Relaxed structures from a DFT study of H at the coincidence interface of Ir(111) with β-Si3N4(0001)

They can include metastable forms and reference structures, such as a clean host or a free molecule. Learned potentials proposed many of the starting structures, and made any amorphous part.

A slab (HIr125N96Si72, net moment 1 μB), relaxed in r2SCAN with the first 67 atoms held:
294
Lattice="13.5935 0 0 -6.7967 11.7723 0 0 0 34.08" pbc="T T F"
N 4.512 0.007 15.265
N 11.263 1.143 15.309
N 2.021 1.412 15.267
N 6.974 1.462 15.267
Si 5.238 1.579 15.294
N 4.63 4.959 15.343
N 0.153 5.286 15.309
N 8.916 5.365 15.309
N -2.256 8.92 15.267
N 1.944 9.202 15.343
N 6.962 9.406 15.343
Si -1.286 10.365 15.294
Si -4.009 11.622 15.294
Si -1.24 2.526 15.41
Si 9.57 3.73 15.41
Si -1.59 5.539 15.41
Si 5.612 6.444 15.424
Si 2.74 7.608 15.424
Si 5.184 9.514 15.424
N 11.308 3.931 15.517
N 4.512 7.856 15.495
Si 10.638 0.276 16.682
Si 7.883 1.437 16.733
Si 1.588 2.211 16.733
N 4.718 2.366 16.71
N 2.419 3.825 16.675
Si 4.221 4.007 16.731
Si 1.216 5.178 16.682
Si 8.479 6.34 16.682
N 6.784 6.451 16.665
N 2.16 6.59 16.665
N -4.545 8.058 16.675
Si -2.731 8.146 16.733
Si 7.99 9.528 16.731
Si 1.325 10.032 16.731
N -0.345 10.422 16.71
N 4.593 10.525 16.665
N -4.431 10.778 16.71
N 2.068 11.683 16.675
N -0.155 2.509 16.801
N 9.012 2.798 16.801
N -2.118 6.487 16.801
Ir 4.514 1.592 18.641
Ir 10.074 1.666 18.585
Ir 0.295 3.995 18.585
Ir 9.963 6.134 18.585
Ir -3.658 10.989 18.641
Ir -0.913 10.986 18.641
Ir -0.835 1.588 18.661
Ir 8.554 3.848 18.661
Ir 7.115 6.255 18.73
Ir -0.98 6.359 18.661
Ir 1.825 6.401 18.73
Ir 4.596 10.91 18.73
Ir 11.308 3.931 18.84
Ir 3.032 3.961 18.783
Ir 5.827 3.951 18.783
Ir 8.624 8.521 18.783
Ir 0.473 8.669 18.783
Ir 7.236 10.947 18.783
Ir 1.879 11.084 18.783
Ir 1.815 1.53 18.889
Ir 7.179 1.582 18.889
Ir 4.49 6.31 18.857
Ir 3.184 8.647 18.857
Ir 5.862 8.61 18.857
Ir -2.255 8.682 18.889
H 0.592 4.979 5.926
N 4.514 0.022 6.499
N 11.312 3.921 6.53
N 4.521 7.859 6.525
N 11.318 1.07 6.731
N 6.996 1.41 6.714
N 2.055 1.455 6.71
N 4.489 5.024 6.712
N 8.863 5.36 6.731
Si -1.555 5.606 6.659
N -2.321 8.961 6.719
N 2.062 9.289 6.725
N 6.992 9.26 6.718
N 0.167 5.376 6.758
Si 2.814 0.059 6.942
Si 5.411 1.464 6.94
Si -1.472 10.298 6.944
Si 12.093 2.452 6.987
Si 9.63 3.967 6.955
Si 5.335 6.365 6.958
Si 2.828 7.906 6.974
Si 5.41 9.313 6.961
N 9.051 0.006 8.088
Si 10.808 0.194 8.067
Si 8.014 1.435 8.057
Si 1.522 2.311 8.06
N 4.717 2.472 8.138
N 2.25 3.934 8.057
Si 4.015 4.122 8.054
Si 1.23 5.355 8.125
Si 8.34 6.239 8.063
N -2.036 6.418 8.137
N 9.049 7.856 8.087
Si -2.784 8.042 8.057
Si 8.011 9.28 8.059
Si 1.535 10.169 8.063
N -0.25 10.385 8.142
N -4.514 10.73 8.139
N -0.252 2.55 8.163
N 9.087 2.87 8.16
N 6.547 6.456 8.158
N 2.291 6.797 8.169
N 4.71 10.307 8.163
N 4.514 0.013 9.527
N 11.341 1.016 9.587
N 1.977 1.451 9.572
N 7.031 1.486 9.572
Si 5.267 1.64 9.603
Si -1.248 2.478 9.629
Si 9.526 3.764 9.624
N 11.305 3.931 9.559
N 4.535 4.944 9.575
N 0.229 5.408 9.573
N 8.776 5.369 9.584
Si -1.545 5.562 9.574
Si 5.554 6.394 9.625
Si 2.733 7.695 9.637
N 4.515 7.855 9.562
N -2.262 8.872 9.575
N 1.981 9.293 9.583
N 7.028 9.33 9.579
Si 5.266 9.485 9.628
Si -1.246 10.318 9.604
Si -4.069 11.615 9.604
N 9.049 0.006 11.028
Si 10.812 0.189 11.018
Si 8.01 1.442 11.006
Si 1.521 2.32 11.007
N 4.75 2.502 11.02
N 9.042 2.891 11.05
N 2.247 3.938 11.016
Si 4.012 4.121 11.015
Si 1.206 5.372 11.02
Si 8.322 6.238 11.016
N -2.045 6.409 11.027
N 6.549 6.41 11.047
N 9.045 7.854 11.027
Si -2.783 8.03 11.001
Si 8.003 9.287 11.016
Si 1.529 10.162 11.019
N -0.242 10.331 11.021
N 4.748 10.34 11.049
N -4.562 10.74 11.02
N -0.249 2.495 11.052
N 2.241 6.817 11.05
N 4.513 0.007 12.427
N 2.002 1.445 12.444
N 7.012 1.465 12.445
N -2.269 8.883 12.444
N 11.327 1.044 12.461
Si 5.24 1.629 12.451
Si -1.246 2.494 12.496
Si 9.543 3.751 12.494
N 11.308 3.931 12.507
N 4.529 4.975 12.463
N 0.207 5.389 12.455
N 8.801 5.362 12.46
Si -1.562 5.551 12.48
Si 5.558 6.423 12.495
Si 2.749 7.668 12.499
N 4.512 7.855 12.501
N 2.009 9.282 12.467
N 7.001 9.31 12.465
Si 5.232 9.477 12.496
Si -1.243 10.338 12.451
Si -4.051 11.598 12.451
N 9.049 -0.001 13.937
Si 10.815 0.194 13.896
Si 8.012 1.447 13.879
Si 1.517 2.319 13.879
N -0.254 2.485 13.936
N 4.743 2.499 13.878
N 9.041 2.897 13.936
N 2.251 3.941 13.933
Si 4.032 4.121 13.905
Si 1.197 5.372 13.894
Si 8.32 6.228 13.895
N -2.045 6.411 13.93
N 6.56 6.425 13.922
N 2.249 6.797 13.922
N 9.034 7.855 13.937
Si -2.786 8.028 13.877
Si 7.988 9.306 13.905
Si 1.518 10.14 13.906
N -0.242 10.334 13.879
N 4.727 10.344 13.922
N -4.558 10.735 13.878
Ir 11.317 0.819 20.843
Ir 0.403 5.488 20.844
Ir 8.612 5.475 20.844
Ir 0.423 0.786 20.996
Ir 3.198 0.764 20.951
Ir 5.829 0.762 20.952
Ir 8.602 0.817 21.022
Ir -0.931 3.137 21.004
Ir 1.762 3.138 21.02
Ir 4.486 3.136 20.956
Ir 9.948 3.147 21.004
Ir 7.238 3.154 20.995
Ir -2.279 5.496 21.004
Ir 3.113 5.493 20.971
Ir 5.866 5.467 20.984
Ir -3.623 7.824 21.019
Ir -0.919 7.839 20.997
Ir 7.252 7.817 20.971
Ir 1.772 7.871 20.983
Ir 4.512 7.851 21.02
Ir -4.985 10.185 20.954
Ir 0.443 10.232 20.955
Ir 3.171 10.242 20.972
Ir 5.899 10.216 20.985
Ir -2.286 10.257 20.953
Ir 1.791 -0.001 23.196
Ir 4.513 0.003 23.216
Ir 7.231 0.009 23.179
Ir 9.956 -0.001 23.189
Ir 0.423 2.35 23.202
Ir 3.149 2.353 23.179
Ir 5.869 2.362 23.197
Ir 8.591 2.371 23.204
Ir 11.303 2.352 23.187
Ir -0.918 4.709 23.184
Ir 1.794 4.721 23.189
Ir 4.5 4.707 23.186
Ir 7.221 4.724 23.196
Ir 9.948 4.72 23.185
Ir -2.273 7.059 23.203
Ir 0.449 7.069 23.196
Ir 3.142 7.075 23.193
Ir 5.87 7.053 23.193
Ir 8.582 7.062 23.19
Ir -3.638 9.418 23.178
Ir -0.92 9.42 23.196
Ir 1.795 9.435 23.186
Ir 4.526 9.425 23.194
Ir 7.243 9.414 23.186
Ir 5.868 11.762 23.195
Ir 1.792 1.57 25.412
Ir 4.506 1.571 25.39
Ir 7.228 1.578 25.413
Ir 9.953 1.58 25.392
Ir 12.666 1.572 25.403
Ir 0.428 3.928 25.391
Ir 3.143 3.927 25.394
Ir 5.871 3.93 25.4
Ir 8.59 3.933 25.403
Ir 11.309 3.928 25.403
Ir -0.921 6.28 25.403
Ir 1.788 6.281 25.404
Ir 4.511 6.282 25.403
Ir 7.236 6.278 25.404
Ir 9.953 6.277 25.393
Ir -2.279 8.637 25.413
Ir 0.436 8.636 25.4
Ir 3.154 8.639 25.401
Ir 5.874 8.635 25.402
Ir 8.598 8.629 25.395
Ir -3.638 10.987 25.39
Ir -0.924 10.998 25.39
Ir 1.798 11.001 25.395
Ir 4.514 10.998 25.404
Ir 7.23 10.991 25.4
Ir 0.437 0.785 27.582
Ir 3.156 0.786 27.575
Ir 5.87 0.786 27.576
Ir 8.591 0.794 27.574
Ir 11.305 0.787 27.575
Ir -0.929 3.146 27.576
Ir 1.787 3.139 27.573
Ir 4.513 3.145 27.56
Ir 7.228 3.143 27.579
Ir 9.954 3.146 27.577
Ir -2.284 5.491 27.577
Ir 0.439 5.495 27.576
Ir 3.15 5.498 27.569
Ir 5.871 5.494 27.576
Ir 8.591 5.501 27.576
Ir -3.638 7.849 27.573
Ir 7.232 7.848 27.569
Ir -0.926 7.855 27.579
Ir 1.79 7.852 27.575
Ir 4.513 7.852 27.576
Ir -5.006 10.206 27.56
Ir -2.284 10.209 27.578
Ir 0.437 10.204 27.559
Ir 3.155 10.208 27.569
Ir 5.876 10.21 27.575
